Relaxed point defects in CdZn2Sn3O9 (P3c1)

Each is one defect in a periodic cell, named by the atoms that it adds and removes. Nearby atoms may have rearranged, and its site needn't be the most stable one. Unless it was free, the lattice is the bulk crystal's, which may come from another functional.

One O vacancy (Cd8O71Sn24Zn16, charge +1, atomic moments summing to 0.7 μB), loosely relaxed in r2SCAN:
119
Lattice="10.7169 0 0 5.3585 9.2811 0 0 0 14.0609" pbc="T T T"
Sn 5.363 0.004 0.015
Sn 8.04 4.647 0.022
Sn 13.401 4.673 0.03
Sn 5.357 9.279 0.024
O 4.595 1.63 1.007
O 9.966 1.641 1.003
O 6.989 3.175 1.001
O 12.363 3.182 0.999
O 4.462 4.491 1.032
O 9.823 4.49 1.025
O 7.281 6.284 1.01
O 12.63 6.286 1.016
O 9.675 7.824 1.004
O 15.055 7.816 1.026
O 7.144 9.132 1.018
O 12.514 9.126 1.004
Zn 2.675 1.556 1.699
Zn 8.037 1.554 1.694
Zn 5.361 6.189 1.697
Zn 10.711 6.201 1.694
Sn 5.351 3.096 2.319
Sn 10.717 3.099 2.313
Sn 8.033 7.744 2.311
Sn 13.394 7.741 2.312
O 8.61 0.111 3.345
O 1.144 1.769 3.335
O 6.5 1.772 3.339
O 3.633 2.768 3.347
O 8.994 2.766 3.342
O 11.292 4.748 3.348
O 5.937 4.751 3.34
O 3.817 6.411 3.339
O 11.667 7.416 3.341
O 3.256 0.102 3.359
O 9.173 6.42 3.352
O 6.328 7.413 3.365
Cd 10.711 0.003 3.836
Cd 8.036 4.64 3.839
Cd 13.392 4.646 3.835
Cd 5.357 0.01 3.855
Sn 5.344 6.182 4.749
Sn 8.033 1.545 4.758
Sn 2.672 1.553 4.753
Sn 10.715 6.194 4.751
O 1.643 0.075 5.741
O 6.984 0.071 5.738
O 9.841 1.394 5.742
O 7.265 3.171 5.748
O 4.315 4.701 5.731
O 9.67 4.719 5.73
O 7.139 6.01 5.74
O 12.503 6.039 5.744
O 4.587 7.817 5.732
O 4.452 1.389 5.766
O 1.901 3.166 5.759
O 9.931 7.817 5.757
Zn 8.006 7.718 6.112
Zn 5.35 3.09 6.306
Zn 10.695 3.113 6.259
Zn 13.388 7.747 6.297
Sn 13.391 4.648 7.042
Sn 5.351 9.267 7.049
Sn 8.035 4.622 7.055
Sn 10.701 9.273 7.067
O 9.086 3.14 8.031
O 3.733 3.199 8.047
O 6.371 7.782 8.034
O 14.266 9.111 8.021
O 11.492 1.527 8.146
O 6.098 1.616 8.073
O 11.621 4.437 8.062
O 6.262 4.473 8.072
O 8.818 6.224 8.071
O 14.138 6.26 8.06
O 11.733 7.81 8.064
O 8.925 9.163 8.148
Zn 8.03 1.531 8.72
Zn 2.709 1.617 8.651
Zn 5.335 6.169 8.722
Zn 10.748 6.154 8.726
Sn 10.707 3.056 9.348
Sn 8.028 7.68 9.287
Sn 13.409 7.741 9.35
Sn 5.363 3.085 9.365
O 7.457 0.104 10.373
O 4.145 1.712 10.353
O 9.606 1.709 10.384
O 1.737 2.675 10.368
O 7.088 2.757 10.38
O 4.758 4.737 10.382
O 10.154 4.721 10.378
O 6.894 6.393 10.379
O 12.241 6.412 10.364
O 4.438 7.449 10.361
O 9.711 7.407 10.401
Cd 13.363 4.635 10.844
Cd 0.184 0.007 10.859
Cd 8.045 4.634 10.894
Cd 10.718 9.263 10.85
Sn 8.058 1.529 11.785
Sn 5.346 6.197 11.783
Sn 10.714 6.181 11.788
Sn 2.721 1.633 11.88
O 3.686 0.062 12.732
O 11.769 4.694 12.748
O 6.144 7.858 12.721
O 9.096 0.059 12.757
O 0.895 1.395 12.755
O 6.235 1.387 12.75
O 3.5 3.239 12.782
O 8.801 3.177 12.77
O 6.395 4.732 12.769
O 8.929 6.025 12.778
O 3.553 6.057 12.762
O 11.47 7.826 12.759
Zn 8.042 7.718 13.346
Zn 13.387 7.755 13.314
Zn 5.417 3.106 13.37
Zn 10.707 3.105 13.358

One Cd vacancy (Cd7O72Sn24Zn16, charge -1, atomic moments summing to 0.9 μB), loosely relaxed in r2SCAN:
119
Lattice="10.7169 0 0 5.3585 9.2811 0 0 0 14.0609" pbc="T T T"
Sn 0.001 0 0.034
Sn 8.048 4.639 0.015
Sn 13.394 4.655 0.016
Sn 10.713 9.271 0.016
O 4.584 1.633 1.009
O 9.958 1.671 0.956
O 7.014 3.161 1.011
O 12.367 3.177 1.005
O 4.476 4.496 1.016
O 9.83 4.477 1.022
O 7.283 6.268 1.005
O 12.65 6.279 1.026
O 9.676 7.814 1.023
O 15.017 7.79 0.962
O 7.186 9.11 0.963
O 12.498 9.118 1.004
Zn 2.666 1.536 1.715
Zn 8.058 1.53 1.718
Zn 5.361 6.207 1.722
Zn 10.722 6.19 1.693
Sn 5.366 3.094 2.301
Sn 10.721 3.062 2.327
Sn 8.007 7.746 2.334
Sn 13.431 7.767 2.339
O 3.291 0.086 3.348
O 8.64 0.159 3.274
O 1.196 1.725 3.261
O 6.521 1.789 3.344
O 3.646 2.731 3.344
O 9.002 2.803 3.346
O 11.303 4.736 3.343
O 3.798 6.387 3.34
O 9.174 6.403 3.341
O 6.262 7.392 3.27
O 11.682 7.411 3.343
O 5.902 4.75 3.353
Cd 5.387 0.019 3.86
Cd 2.688 4.611 3.859
Cd 8.006 4.647 3.859
Sn 8.151 1.5 4.737
Sn 10.719 6.185 4.744
Sn 5.336 6.295 4.746
Sn 2.6 1.464 4.753
O 7.015 0.076 5.72
O 4.453 1.386 5.722
O 1.922 3.161 5.717
O 7.298 3.154 5.719
O 4.335 4.73 5.721
O 9.681 4.722 5.742
O 7.141 6.034 5.72
O 12.505 6.017 5.743
O 9.969 7.817 5.742
O 1.708 0.025 5.83
O 9.839 1.463 5.832
O 4.533 7.783 5.831
Zn 5.366 3.092 6.174
Zn 10.736 3.131 6.317
Zn 8.064 7.694 6.32
Zn 13.355 7.728 6.317
Sn 5.363 0.016 7.042
Sn 2.696 4.628 7.041
Sn 8.023 4.629 7.039
Sn 5.358 9.279 6.988
O 6.128 1.624 8.05
O 3.704 3.161 8.048
O 6.248 4.491 8.047
O 11.608 4.467 8.029
O 8.786 6.274 8.03
O 11.762 7.813 8.03
O 11.471 1.611 8.072
O 9.042 3.205 8.096
O 14.138 6.225 8.096
O 6.382 7.822 8.069
O 8.976 9.129 8.096
O 14.303 9.124 8.071
Zn 2.671 1.537 8.715
Zn 8.052 1.541 8.713
Zn 5.357 6.199 8.713
Zn 10.718 6.185 8.713
Sn 5.36 3.093 9.322
Sn 10.719 3.085 9.342
Sn 8.033 7.737 9.342
Sn 13.404 7.737 9.343
O 2.106 0.107 10.382
O 7.453 0.1 10.381
O 4.219 1.78 10.379
O 9.573 1.768 10.383
O 1.72 2.778 10.384
O 7.068 2.762 10.379
O 4.793 4.74 10.376
O 10.146 4.749 10.365
O 6.906 6.403 10.381
O 12.249 6.409 10.365
O 4.4 7.406 10.383
O 9.758 7.401 10.366
Cd 0.002 -0.001 10.869
Cd 5.349 0.001 10.859
Cd 2.689 4.649 10.86
Cd 8.043 4.629 10.858
Sn 8.035 1.544 11.785
Sn 2.681 1.551 11.785
Sn 5.364 6.186 11.784
Sn 10.718 6.186 11.78
O 3.723 0.064 12.753
O 9.073 0.072 12.765
O 0.888 1.388 12.766
O 6.238 1.391 12.771
O 3.446 3.185 12.773
O 8.802 3.191 12.752
O 6.394 4.707 12.77
O 11.745 4.707 12.767
O 3.556 6.027 12.753
O 8.922 6.038 12.767
O 6.121 7.82 12.766
O 11.486 7.814 12.767
Zn 5.36 3.095 13.321
Zn 10.716 3.087 13.359
Zn 8.035 7.74 13.362
Zn 13.404 7.737 13.364

One Zn vacancy (Cd8O72Sn24Zn15, charge -2), loosely relaxed in r2SCAN:
119
Lattice="10.7169 0 0 5.3585 9.2811 0 0 0 14.0609" pbc="T T T"
Sn 5.358 0 0.016
O 4.61 1.612 1.041
O 7.004 3.169 1.024
O 4.449 4.477 1.012
O 7.295 6.254 1.012
O 12.639 6.271 1.024
O 9.697 7.827 1.043
O 15.05 7.832 1.013
O 7.15 9.121 1.024
O 12.487 9.124 1.042
O 9.947 1.508 1.179
O 12.475 3.219 1.179
O 9.729 4.554 1.18
Zn 5.359 6.188 1.622
Zn 2.691 1.539 1.704
Zn 8.026 1.542 1.704
Zn 10.719 6.201 1.703
Sn 10.717 3.095 2.233
Sn 5.36 3.104 2.304
Sn 8.028 7.73 2.303
Sn 13.404 7.727 2.304
O 3.251 0.105 3.347
O 6.503 1.772 3.347
O 5.958 4.753 3.333
O 3.817 6.386 3.333
O 6.302 7.424 3.333
O 11.68 7.404 3.348
O 8.587 0.064 3.395
O 1.145 1.794 3.365
O 3.689 2.764 3.395
O 9.018 2.752 3.365
O 11.271 4.735 3.367
O 9.159 6.454 3.395
Cd 5.358 0 3.827
Cd 10.706 0.033 3.781
Cd 8.073 4.634 3.78
Cd 13.373 4.615 3.78
Sn 5.359 6.188 4.73
Sn 2.674 1.549 4.753
Sn 8.042 1.551 4.754
Sn 10.718 6.182 4.754
O 1.649 0.063 5.735
O 7.002 0.077 5.742
O 4.47 1.385 5.742
O 9.834 1.39 5.745
O 1.918 3.181 5.745
O 7.268 3.181 5.735
O 4.328 4.713 5.727
O 9.683 4.71 5.745
O 7.151 6.033 5.727
O 12.517 6.038 5.736
O 4.596 7.818 5.726
O 9.962 7.82 5.742
Zn 5.352 3.092 6.288
Zn 10.718 3.093 6.303
Zn 8.043 7.729 6.287
Zn 13.398 7.741 6.288
Sn 5.359 0 7.049
Sn 2.683 4.645 7.041
Sn 8.032 4.642 7.041
Sn 5.36 9.276 7.041
O 6.108 1.63 8.039
O 11.464 1.626 8.038
O 3.716 3.17 8.032
O 9.072 3.181 8.039
O 6.244 4.482 8.039
O 11.615 4.475 8.039
O 8.794 6.274 8.032
O 14.155 6.274 8.038
O 6.394 7.807 8.038
O 11.753 7.818 8.04
O 8.932 9.116 8.04
O 14.283 9.119 8.031
Zn 2.674 1.541 8.735
Zn 8.035 1.555 8.736
Zn 5.359 6.188 8.728
Zn 10.725 6.186 8.736
Sn 5.346 3.094 9.343
Sn 8.044 7.723 9.343
Sn 13.403 7.746 9.344
Sn 10.717 3.093 9.361
O 2.117 0.098 10.343
O 9.551 1.753 10.333
O 1.745 2.754 10.331
O 7.065 2.759 10.343
O 10.14 4.773 10.332
O 12.254 6.424 10.343
O 7.46 0.113 10.378
O 4.21 1.763 10.378
O 4.757 4.754 10.361
O 6.902 6.383 10.362
O 4.418 7.426 10.362
O 9.764 7.404 10.378
Cd 0.015 0.023 10.914
Cd 8.051 4.617 10.913
Cd 13.369 4.641 10.914
Cd 10.717 9.28 10.892
Sn 2.653 1.545 11.805
Sn 8.05 1.57 11.805
Sn 5.359 6.188 11.785
Sn 10.732 6.164 11.805
O 0.906 1.272 12.709
O 8.686 3.221 12.708
O 11.842 4.787 12.709
O 3.721 0.054 12.766
O 9.045 0.068 12.78
O 6.225 1.391 12.766
O 3.457 3.159 12.779
O 6.37 4.732 12.786
O 3.593 6.039 12.787
O 8.933 6.055 12.781
O 6.113 7.791 12.786
O 11.49 7.835 12.766
Zn 5.37 3.109 13.325
Zn 8.018 7.737 13.324
Zn 13.404 7.716 13.324
Sn 10.723 0.062 14.056
Sn 8.088 4.606 14.058
Sn 13.341 4.614 14.057

One Zn vacancy (Cd8O72Sn24Zn15, charge -1, atomic moments summing to 0.9 μB), loosely relaxed in r2SCAN:
119
Lattice="10.7169 0 0 5.3585 9.2811 0 0 0 14.0609" pbc="T T T"
Sn 5.357 0 0.021
Sn 10.714 0.053 0.009
Sn 8.086 4.609 0.005
Sn 13.355 4.61 0.016
O 4.604 1.618 1.037
O 7.002 3.169 1.021
O 4.457 4.48 1.014
O 7.292 6.261 1.007
O 12.635 6.271 1.014
O 9.694 7.827 1.041
O 15.043 7.823 1.01
O 7.146 9.125 1.022
O 12.489 9.124 1.042
O 9.938 1.52 1.163
O 12.468 3.21 1.163
O 9.735 4.559 1.173
Zn 5.362 6.188 1.632
Zn 2.691 1.535 1.714
Zn 8.021 1.539 1.714
Zn 10.718 6.205 1.714
Sn 10.715 3.097 2.23
Sn 5.362 3.104 2.309
Sn 8.028 7.732 2.307
Sn 13.404 7.726 2.308
O 3.253 0.109 3.344
O 6.51 1.766 3.339
O 5.961 4.752 3.334
O 3.819 6.382 3.329
O 6.301 7.423 3.332
O 11.676 7.399 3.342
O 8.591 0.063 3.396
O 1.15 1.793 3.354
O 9.017 2.746 3.36
O 3.688 2.765 3.396
O 11.271 4.734 3.364
O 9.159 6.451 3.394
Cd 10.71 0.032 3.787
Cd 8.073 4.631 3.786
Cd 13.371 4.616 3.79
Cd 10.717 9.278 3.832
Sn 5.36 6.186 4.733
Sn 2.677 1.548 4.759
Sn 8.043 1.546 4.761
Sn 10.718 6.179 4.758
O 1.65 0.063 5.734
O 7 0.071 5.741
O 4.475 1.384 5.74
O 9.838 1.39 5.744
O 1.917 3.181 5.745
O 7.269 3.178 5.734
O 4.328 4.712 5.728
O 9.682 4.707 5.745
O 7.152 6.031 5.729
O 12.517 6.037 5.737
O 4.598 7.817 5.727
O 9.961 7.82 5.741
Zn 5.353 3.092 6.278
Zn 10.719 3.093 6.301
Zn 8.042 7.727 6.275
Zn 13.402 7.739 6.278
Sn 2.684 4.645 7.04
Sn 8.033 4.64 7.039
Sn 5.362 9.276 7.039
Sn 10.717 9.28 7.048
O 6.111 1.625 8.042
O 11.467 1.624 8.044
O 3.715 3.166 8.032
O 9.072 3.18 8.043
O 6.247 4.484 8.042
O 11.619 4.478 8.044
O 8.798 6.273 8.034
O 14.157 6.273 8.044
O 6.391 7.805 8.04
O 11.75 7.813 8.044
O 8.932 9.12 8.043
O 14.285 9.123 8.033
Zn 2.675 1.544 8.731
Zn 8.036 1.556 8.734
Zn 5.358 6.188 8.719
Zn 10.723 6.186 8.731
Sn 5.349 3.094 9.334
Sn 8.042 7.726 9.333
Sn 13.404 7.749 9.335
Sn 10.719 3.095 9.354
O 2.11 0.105 10.342
O 9.554 1.758 10.341
O 1.744 2.759 10.341
O 7.062 2.759 10.347
O 10.141 4.78 10.333
O 12.25 6.422 10.344
O 7.464 0.112 10.378
O 4.211 1.767 10.378
O 4.751 4.758 10.357
O 6.901 6.387 10.364
O 4.412 7.427 10.371
O 9.759 7.413 10.377
Cd 0.01 0.018 10.916
Cd 5.364 0.005 10.889
Cd 8.05 4.615 10.911
Cd 13.374 4.641 10.914
Sn 2.666 1.548 11.804
Sn 8.045 1.567 11.808
Sn 5.36 6.187 11.784
Sn 10.717 6.181 11.8
O 0.905 1.261 12.7
O 8.685 3.226 12.706
O 11.858 4.791 12.691
O 3.719 0.052 12.764
O 9.051 0.065 12.776
O 6.222 1.39 12.768
O 3.457 3.165 12.781
O 6.37 4.729 12.781
O 3.584 6.033 12.783
O 8.931 6.054 12.781
O 6.109 7.793 12.788
O 11.491 7.832 12.767
Zn 5.371 3.107 13.337
Zn 8.017 7.737 13.335
Zn 13.402 7.72 13.334

One Sn vacancy (Cd8O72Sn23Zn16, charge -4), loosely relaxed in r2SCAN:
119
Lattice="10.7169 0 0 5.3585 9.2811 0 0 0 14.0609" pbc="T T T"
Sn 5.358 -0.001 0.078
O 7.004 3.182 1.015
O 12.651 6.263 1.015
O 7.137 9.113 1.015
O 4.595 1.596 1.097
O 9.966 1.552 1.078
O 12.427 3.213 1.078
O 4.438 4.479 1.071
O 9.758 4.514 1.078
O 7.298 6.242 1.072
O 9.715 7.822 1.097
O 15.057 7.838 1.072
O 12.48 9.142 1.096
Zn 5.358 6.186 1.607
Zn 2.664 1.544 1.697
Zn 8.043 1.558 1.696
Zn 10.725 6.176 1.696
Sn 10.716 3.093 2.245
Sn 5.369 3.092 2.315
Sn 8.032 7.744 2.316
Sn 13.389 7.724 2.315
O 1.166 1.793 3.32
O 9.007 2.734 3.32
O 5.97 4.75 3.329
O 11.259 4.753 3.321
O 3.808 6.375 3.329
O 6.296 7.436 3.33
O 3.258 0.119 3.356
O 8.595 0.063 3.407
O 6.511 1.759 3.356
O 3.684 2.773 3.409
O 9.152 6.444 3.409
O 11.663 7.402 3.356
Cd 10.71 0.049 3.78
Cd 8.081 4.621 3.778
Cd 13.355 4.611 3.779
Cd 10.716 9.28 3.893
Sn 5.358 6.188 4.701
Sn 2.66 1.567 4.783
Sn 8.064 1.551 4.782
Sn 10.707 6.16 4.783
O 1.653 0.018 5.664
O 7.227 3.199 5.663
O 4.356 4.705 5.703
O 7.144 6.06 5.703
O 12.554 6.062 5.664
O 4.575 7.795 5.704
O 6.992 0.086 5.783
O 4.465 1.372 5.784
O 9.827 1.4 5.771
O 1.906 3.167 5.776
O 9.703 4.706 5.779
O 9.975 7.821 5.783
Zn 5.351 3.075 6.345
Zn 8.057 7.738 6.347
Zn 13.382 7.749 6.347
Sn 2.716 4.671 6.972
Sn 7.993 4.656 6.972
Sn 5.366 9.235 6.972
Sn 5.358 -0.001 7.132
Zn 10.718 3.096 7.103
O 3.707 3.181 8.038
O 6.189 4.472 8.002
O 8.787 6.26 8.039
O 14.175 6.325 8.003
O 6.427 7.765 8.003
O 14.298 9.12 8.04
O 11.457 1.436 8.066
O 6.13 1.649 8.098
O 8.911 3.282 8.066
O 11.785 4.564 8.068
O 11.76 7.787 8.097
O 8.901 9.124 8.098
Zn 2.595 1.602 8.737
Zn 8.124 1.592 8.736
Zn 10.711 6.087 8.736
Zn 5.359 6.187 8.71
Sn 5.3 3.143 9.395
Sn 8.023 7.659 9.395
Sn 13.468 7.759 9.396
Cd 10.809 0.505 10.276
Cd 8.426 4.31 10.282
Cd 12.913 4.467 10.281
O 4.536 4.804 10.32
O 6.965 6.167 10.318
O 4.571 7.588 10.319
O 7.421 0.124 10.366
O 4.213 1.724 10.361
O 9.322 1.947 10.403
O 1.684 2.458 10.404
O 10.423 4.87 10.404
O 9.793 7.428 10.364
O 6.859 2.877 10.597
O 12.46 6.541 10.599
O 7.472 9.139 10.601
Cd 5.357 0 10.877
Sn 5.358 6.187 11.694
Sn 2.705 1.507 11.816
Sn 7.989 1.541 11.816
Sn 10.738 6.23 11.816
O 3.733 0.063 12.833
O 8.99 0.069 12.837
O 0.889 1.384 12.815
O 6.225 1.375 12.833
O 3.481 3.111 12.835
O 8.791 3.177 12.814
O 11.753 4.718 12.814
O 6.327 4.766 12.835
O 3.645 6.058 12.837
O 8.962 6.099 12.836
O 6.104 7.734 12.838
O 11.473 7.842 12.833
Zn 10.716 3.094 12.959
Zn 5.392 3.121 13.259
Zn 7.997 7.749 13.26
Zn 13.401 7.69 13.26
Sn 2.707 4.633 14.013
Sn 8.029 4.668 14.013
Sn 16.054 9.259 14.013

One Sn vacancy (Cd8O72Sn23Zn16, charge -3, atomic moments summing to 0.9 μB), loosely relaxed in r2SCAN:
119
Lattice="10.7169 0 0 5.3585 9.2811 0 0 0 14.0609" pbc="T T T"
Sn 10.717 9.279 0.08
O 9.971 1.591 1.034
O 7.002 3.182 1.007
O 12.388 3.198 1.033
O 9.79 4.49 1.031
O 12.65 6.266 1.01
O 7.142 9.11 1.007
O 4.591 1.599 1.087
O 4.441 4.477 1.058
O 7.298 6.242 1.064
O 9.716 7.814 1.089
O 15.053 7.839 1.062
O 12.489 9.142 1.084
Zn 5.358 6.188 1.618
Zn 2.659 1.545 1.694
Zn 8.045 1.563 1.694
Zn 10.727 6.17 1.696
Sn 5.365 3.091 2.316
Sn 10.715 3.094 2.28
Sn 8.036 7.74 2.317
Sn 13.389 7.727 2.319
O 1.163 1.783 3.316
O 8.997 2.742 3.315
O 5.957 4.748 3.329
O 11.267 4.757 3.318
O 3.812 6.383 3.329
O 6.302 7.425 3.329
O 3.256 0.115 3.356
O 8.605 0.078 3.391
O 6.508 1.76 3.354
O 3.664 2.775 3.393
O 9.159 6.428 3.395
O 11.666 7.403 3.359
Cd 10.716 0.033 3.796
Cd 8.064 4.624 3.798
Cd 13.363 4.624 3.801
Cd 5.356 -0.001 3.887
Sn 5.356 6.186 4.71
Sn 2.658 1.569 4.783
Sn 8.063 1.55 4.782
Sn 10.704 6.16 4.786
O 1.649 0.022 5.664
O 7.23 3.2 5.665
O 4.35 4.702 5.708
O 7.145 6.054 5.707
O 12.55 6.057 5.667
O 4.573 7.799 5.707
O 6.993 0.084 5.776
O 4.462 1.377 5.779
O 9.827 1.411 5.775
O 1.896 3.162 5.787
O 9.707 4.7 5.786
O 9.965 7.818 5.783
Zn 5.356 3.076 6.334
Zn 8.046 7.739 6.331
Zn 13.378 7.745 6.332
Sn 2.71 4.668 6.983
Sn 7.999 4.652 6.981
Sn 5.362 9.241 6.975
Zn 10.718 3.094 7.096
Sn 10.713 9.28 7.116
O 6.191 4.471 8.007
O 14.18 6.324 8.003
O 6.432 7.768 7.999
O 11.457 1.433 8.079
O 6.121 1.651 8.086
O 3.694 3.18 8.052
O 8.908 3.27 8.08
O 11.78 4.57 8.086
O 8.793 6.245 8.057
O 11.767 7.796 8.086
O 8.908 9.129 8.103
O 14.302 9.138 8.052
Zn 2.6 1.59 8.722
Zn 8.089 1.602 8.731
Zn 10.727 6.108 8.742
Zn 5.364 6.19 8.696
Sn 5.295 3.141 9.385
Sn 8.03 7.661 9.382
Sn 13.472 7.76 9.377
Cd 10.819 0.459 10.295
Cd 8.378 4.372 10.307
Cd 12.94 4.464 10.318
O 4.54 4.796 10.327
O 6.953 6.183 10.314
O 9.815 7.408 10.347
O 4.563 7.586 10.319
O 7.451 0.159 10.353
O 4.216 1.731 10.376
O 9.332 1.936 10.384
O 1.696 2.446 10.384
O 10.4 4.868 10.396
O 6.895 2.846 10.55
O 12.427 6.537 10.557
O 7.49 9.134 10.603
Cd 10.721 9.278 10.891
Sn 5.353 6.188 11.697
Sn 2.7 1.499 11.833
Sn 10.742 6.221 11.836
Sn 7.991 1.562 11.854
O 3.744 0.052 12.823
O 9 0.075 12.821
O 0.875 1.384 12.797
O 6.218 1.38 12.828
O 3.47 3.115 12.825
O 8.809 3.193 12.794
O 6.333 4.75 12.807
O 11.762 4.705 12.791
O 3.63 6.063 12.819
O 8.955 6.094 12.821
O 6.106 7.735 12.829
O 11.483 7.849 12.818
Zn 10.725 3.093 13.246
Zn 5.377 3.124 13.282
Zn 7.997 7.746 13.274
Zn 13.409 7.702 13.284
Sn 2.71 4.64 14.01
Sn 8.021 4.668 14.009
Sn 5.344 9.254 14.011

One interstitial Cd atom (Cd9O72Sn24Zn16, charge +2), loosely relaxed in r2SCAN:
121
Lattice="10.7169 0 0 5.3585 9.2811 0 0 0 14.0609" pbc="T T T"
Sn 10.716 0.001 0.036
Sn 13.367 4.656 0.049
Sn 8.087 4.673 0.056
Sn 10.718 9.222 0.058
O 9.974 1.635 1.028
O 12.398 3.154 1.041
O 9.876 4.469 1.014
O 7.258 6.256 1.043
O 12.639 6.297 1.018
O 9.66 7.775 1.022
O 15.033 7.814 1.021
O 7.149 9.105 1.025
O 12.508 9.144 1.047
O 4.644 1.5 1.266
O 7.112 3.273 1.277
O 4.359 4.499 1.251
Zn 10.726 6.183 1.725
Zn 2.659 1.515 1.756
Zn 8.079 1.535 1.764
Zn 5.35 6.219 1.758
Sn 10.736 3.084 2.339
Sn 8.029 7.725 2.342
Sn 13.399 7.742 2.339
Sn 5.358 3.093 2.591
O 3.226 0.089 3.392
O 8.623 0.114 3.358
O 1.158 1.753 3.356
O 9.036 2.739 3.395
O 11.293 4.746 3.356
O 3.833 6.439 3.385
O 9.19 6.403 3.352
O 6.307 7.405 3.359
O 11.677 7.397 3.353
O 6.504 1.741 3.482
O 3.621 2.781 3.49
O 5.958 4.755 3.489
Cd 8.082 4.622 3.84
Cd 13.386 4.684 3.848
Cd 10.69 9.247 3.842
Cd 0.004 -0.001 3.851
Sn 2.649 1.528 4.813
Sn 8.072 1.521 4.812
Sn 5.364 6.224 4.812
Sn 10.718 6.184 4.772
O 7.017 0.043 5.756
O 1.643 0.055 5.781
O 4.473 1.375 5.761
O 9.85 1.389 5.782
O 1.895 3.18 5.758
O 7.296 3.179 5.759
O 4.317 4.724 5.764
O 9.695 4.705 5.756
O 7.174 6.049 5.753
O 12.512 6.035 5.754
O 4.589 7.831 5.777
O 9.95 7.813 5.752
Zn 5.363 3.095 5.973
Zn 10.718 3.096 6.297
Zn 8.047 7.731 6.305
Zn 13.395 7.724 6.308
Sn 8.057 4.66 7.048
Sn 10.727 9.255 7.048
Sn 13.372 4.643 7.051
Sn 5.362 9.278 7.073
O 6.202 1.574 8.023
O 3.63 3.125 8.024
O 6.256 4.57 8.02
O 11.434 1.631 8.076
O 9.023 3.198 8.113
O 11.603 4.486 8.076
O 14.15 6.224 8.105
O 8.803 6.274 8.072
O 6.413 7.837 8.071
O 11.751 7.803 8.068
O 8.974 9.146 8.109
O 14.307 9.085 8.073
Zn 2.616 1.521 8.711
Zn 8.099 1.498 8.701
Zn 5.366 6.248 8.712
Zn 10.717 6.19 8.738
Sn 5.364 3.088 9.034
Sn 10.71 3.108 9.358
Sn 8.05 7.731 9.359
Sn 13.386 7.728 9.359
O 2.114 0.121 10.374
O 7.457 0.133 10.361
O 4.301 1.843 10.429
O 9.541 1.783 10.376
O 1.73 2.755 10.375
O 4.786 4.652 10.409
O 10.157 4.744 10.414
O 6.876 6.399 10.367
O 12.241 6.434 10.408
O 4.4 7.397 10.379
O 9.742 7.394 10.415
O 6.936 2.82 10.462
Cd 13.352 4.663 10.843
Cd 10.711 0.012 10.861
Cd 8.066 4.655 10.858
Cd 10.713 9.248 10.858
Zn 5.299 3.134 11.608
Sn 2.634 1.526 11.8
Sn 8.061 1.519 11.8
Sn 5.366 6.245 11.798
Sn 10.718 6.187 11.822
O 3.452 3.181 12.741
O 6.398 4.725 12.746
O 9.08 0.044 12.768
O 3.719 0.1 12.801
O 0.853 1.399 12.772
O 6.24 1.355 12.754
O 8.761 3.17 12.805
O 11.755 4.695 12.782
O 3.589 6.006 12.793
O 8.917 6.041 12.788
O 11.492 7.815 12.792
O 6.143 7.852 12.768
Zn 10.698 3.095 13.363
Zn 13.409 7.718 13.366
Zn 8.045 7.751 13.366
Cd 5.403 3.071 13.923
